Relaxed structures: P-3m1 ZrS2(0001) on P63/mmc Al5C3N(0001)

3 cells of ZrS2(0001) on 4 of Al5C3N(0001), with [01-10] along [11-20]; the film is strained by +4.3% and +4.3% in the plane and −2.4% along its normal. The learned potential PET-MAD placed the film on the substrate, for up to three pairs of terminations. DFT then relaxed up to 6 Å on each side of the interface, with the rest of the substrate held and the rest of the film rigid, and the same atoms of each slab alone.

The interface (40 Al, 24 C, 8 N, 24 S and 12 Zr atoms), relaxed in r2SCAN+rVV10:
108
Lattice="6.6445 0 0 -3.3223 5.7543 0 0 0 56" pbc="T T F"
N -1.659 2.874 7.192
N 1.663 2.874 7.192
N -3.32 5.751 7.192
N 0.002 5.751 7.192
Al 1.663 0.956 7.331
Al 4.985 0.956 7.331
Al 0.001 3.833 7.331
Al 3.324 3.833 7.331
Al 1.662 2.873 9.222
Al 4.985 2.873 9.222
Al 0.001 5.75 9.222
Al 3.324 5.75 9.222
C 1.663 0.955 9.542
C 4.985 0.955 9.542
C 0.002 3.832 9.542
C 3.324 3.832 9.542
Al 1.661 0.959 11.454
Al 4.984 0.959 11.454
Al 0 3.836 11.454
Al 3.322 3.836 11.454
C 0 0 12.444
C 3.322 0 12.444
C -1.661 2.877 12.444
C 1.661 2.877 12.444
Al 0 1.918 13.436
Al 3.322 1.918 13.436
Al -1.661 4.795 13.436
Al 1.661 4.795 13.436
C 0 1.918 15.351
C 3.322 1.918 15.351
C -1.661 4.795 15.351
C 1.661 4.795 15.351
Al 0 0 15.643
Al 3.322 0 15.643
Al -1.661 2.877 15.643
Al 1.661 2.877 15.643
N 0 0 17.634
N 3.322 0 17.634
Al 0 1.918 17.634
Al 3.322 1.918 17.634
N -1.661 2.877 17.634
N 1.661 2.877 17.634
Al -1.661 4.795 17.634
Al 1.661 4.795 17.634
Al 0 0 19.624
Al 3.322 0 19.624
Al -1.661 2.877 19.624
Al 1.661 2.877 19.624
C 0 1.918 19.916
C 3.322 1.918 19.916
C -1.661 4.795 19.916
C 1.661 4.795 19.916
Al 0 1.918 21.832
Al 3.32 1.918 21.831
Al -1.663 4.794 21.839
Al 1.659 4.794 21.831
C 1.658 2.875 22.817
C 4.981 2.877 22.824
C -0.001 5.753 22.823
C 3.322 5.752 22.824
Al 1.661 0.972 23.832
Al 4.984 0.959 23.806
Al 0.012 3.828 23.833
Al 3.301 3.825 23.833
C 4.986 0.962 25.737
C 1.66 0.959 25.77
C 0 3.834 25.771
C 3.303 3.826 25.772
Al 3.321 0.001 26.021
Al 4.973 2.884 26.019
Al 3.319 5.75 26.017
Al 1.644 2.871 26.163
S 1.473 2.759 28.936
S 4.779 0.828 29.008
S -1.861 4.668 28.987
Zr 2.579 0.82 30.38
Zr -0.767 2.755 30.377
Zr 2.575 4.677 30.387
S 0.365 0.847 31.726
S 3.669 2.754 31.734
S 0.355 4.654 31.736
S 4.774 0.824 34.714
S 1.451 2.742 34.714
S -1.871 4.66 34.714
Zr 2.561 0.826 36.086
Zr -0.761 2.744 36.086
Zr 2.561 4.662 36.086
S 0.343 0.826 37.456
S 3.665 2.744 37.456
S 0.343 4.662 37.456
S 4.774 0.824 40.431
S 1.451 2.742 40.431
S -1.871 4.66 40.431
Zr 2.561 0.826 41.803
Zr -0.761 2.744 41.803
Zr 2.561 4.662 41.803
S 0.343 0.826 43.173
S 3.665 2.744 43.173
S 0.343 4.662 43.173
S 4.777 0.826 46.112
S 1.454 2.744 46.112
S -1.868 4.663 46.112
Zr 2.561 0.818 47.477
Zr -0.761 2.737 47.477
Zr 2.561 4.655 47.477
S 0.344 0.825 48.843
S 3.666 2.743 48.843
S 0.344 4.661 48.843

The strained slab of P-3m1 ZrS2(0001) alone (24 S and 12 Zr atoms), relaxed in r2SCAN+rVV10:
36
Lattice="6.6445 0 0 -3.3223 5.7543 0 0 0 33.6" pbc="T T F"
S 4.759 0.818 6.902
S 1.437 2.736 6.902
S -1.885 4.654 6.902
Zr 2.546 0.817 8.267
Zr -0.776 2.735 8.267
Zr 2.546 4.653 8.267
S 0.331 0.82 9.632
S 3.654 2.738 9.632
S 0.331 4.656 9.632
S 4.76 0.811 12.569
S 1.438 2.729 12.569
S -1.884 4.647 12.569
Zr 2.548 0.813 13.941
Zr -0.775 2.731 13.941
Zr 2.548 4.649 13.941
S 0.33 0.813 15.311
S 3.652 2.731 15.311
S 0.33 4.649 15.311
S 4.76 0.811 18.286
S 1.438 2.729 18.286
S -1.884 4.647 18.286
Zr 2.548 0.813 19.658
Zr -0.775 2.731 19.658
Zr 2.548 4.649 19.658
S 0.33 0.813 21.028
S 3.652 2.731 21.028
S 0.33 4.649 21.028
S 4.763 0.813 23.967
S 1.441 2.731 23.967
S -1.881 4.649 23.967
Zr 2.548 0.805 25.332
Zr -0.774 2.724 25.332
Zr 2.548 4.642 25.332
S 0.331 0.812 26.698
S 3.653 2.73 26.698
S 0.331 4.648 26.698

The interface (40 Al, 24 C, 8 N, 24 S and 12 Zr atoms), relaxed in r2SCAN+rVV10:
108
Lattice="6.6445 0 0 -3.3223 5.7543 0 0 0 56" pbc="T T F"
Al 1.66 2.876 7.139
Al 4.983 2.876 7.139
Al -0.001 5.753 7.139
Al 3.322 5.753 7.139
C 0 1.917 7.382
C 3.322 1.917 7.382
C -1.662 4.794 7.382
C 1.661 4.794 7.382
Al 0.003 1.916 9.324
Al 3.326 1.916 9.324
Al -1.658 4.793 9.324
Al 1.665 4.793 9.324
C -1.66 2.875 10.33
C 1.662 2.875 10.33
C -3.322 5.753 10.33
C 0.001 5.753 10.33
Al 1.661 0.958 11.315
Al 4.984 0.958 11.315
Al 0 3.835 11.315
Al 3.323 3.835 11.315
C 1.661 0.959 13.229
C 4.983 0.959 13.229
C 0 3.836 13.229
C 3.322 3.836 13.229
Al 0 0 13.521
Al 3.322 0 13.521
Al -1.661 2.877 13.521
Al 1.661 2.877 13.521
N 0 0 15.511
N 3.322 0 15.511
Al 1.661 0.959 15.511
Al 4.983 0.959 15.511
N -1.661 2.877 15.511
N 1.661 2.877 15.511
Al 0 3.836 15.511
Al 3.322 3.836 15.511
Al 0 0 17.502
Al 3.322 0 17.502
Al -1.661 2.877 17.502
Al 1.661 2.877 17.502
C 1.661 0.959 17.793
C 4.983 0.959 17.793
C 0 3.836 17.793
C 3.322 3.836 17.793
Al 1.661 0.959 19.709
Al 4.983 0.959 19.709
Al 0 3.836 19.709
Al 3.322 3.836 19.709
C 0 0 20.7
C 3.322 0 20.7
C -1.661 2.877 20.7
C 1.661 2.877 20.7
Al 0 1.919 21.696
Al 3.322 1.92 21.699
Al -1.663 4.795 21.699
Al 1.663 4.795 21.699
C -0.001 1.92 23.605
C 3.322 1.92 23.612
C -1.663 4.795 23.612
C 1.665 4.795 23.612
Al 0.001 0.009 23.932
Al -1.656 2.874 23.932
Al 1.656 2.874 23.932
Al 0.002 5.753 23.921
Al 3.321 1.919 25.816
Al -1.663 4.795 25.816
Al 1.665 4.795 25.816
N 0.001 0.003 25.948
Al -0.001 1.921 25.874
N 1.662 2.878 25.948
N 4.98 2.879 25.947
N 0.001 5.753 25.928
S 3.251 0.138 29.111
S -0.068 2.053 29.073
S 3.251 3.972 29.089
Zr 1.039 0.135 30.465
Zr 4.354 2.055 30.465
Zr 1.04 3.975 30.468
S 5.473 0.141 31.825
S 2.138 2.06 31.827
S -1.178 3.965 31.824
S 3.252 0.14 34.813
S -0.071 2.058 34.813
S 3.252 3.976 34.813
Zr 1.039 0.142 36.185
Zr 4.361 2.06 36.185
Zr 1.039 3.978 36.185
S 5.466 0.142 37.555
S 2.144 2.06 37.555
S -1.179 3.978 37.555
S 3.252 0.14 40.53
S -0.071 2.058 40.53
S 3.252 3.976 40.53
Zr 1.039 0.142 41.902
Zr 4.361 2.06 41.902
Zr 1.039 3.978 41.902
S 5.466 0.142 43.272
S 2.144 2.06 43.272
S -1.179 3.978 43.272
S 3.255 0.142 46.211
S -0.068 2.061 46.211
S 3.255 3.979 46.211
Zr 1.039 0.134 47.576
Zr 4.362 2.053 47.576
Zr 1.039 3.971 47.576
S 5.467 0.141 48.943
S 2.144 2.059 48.943
S -1.178 3.977 48.943
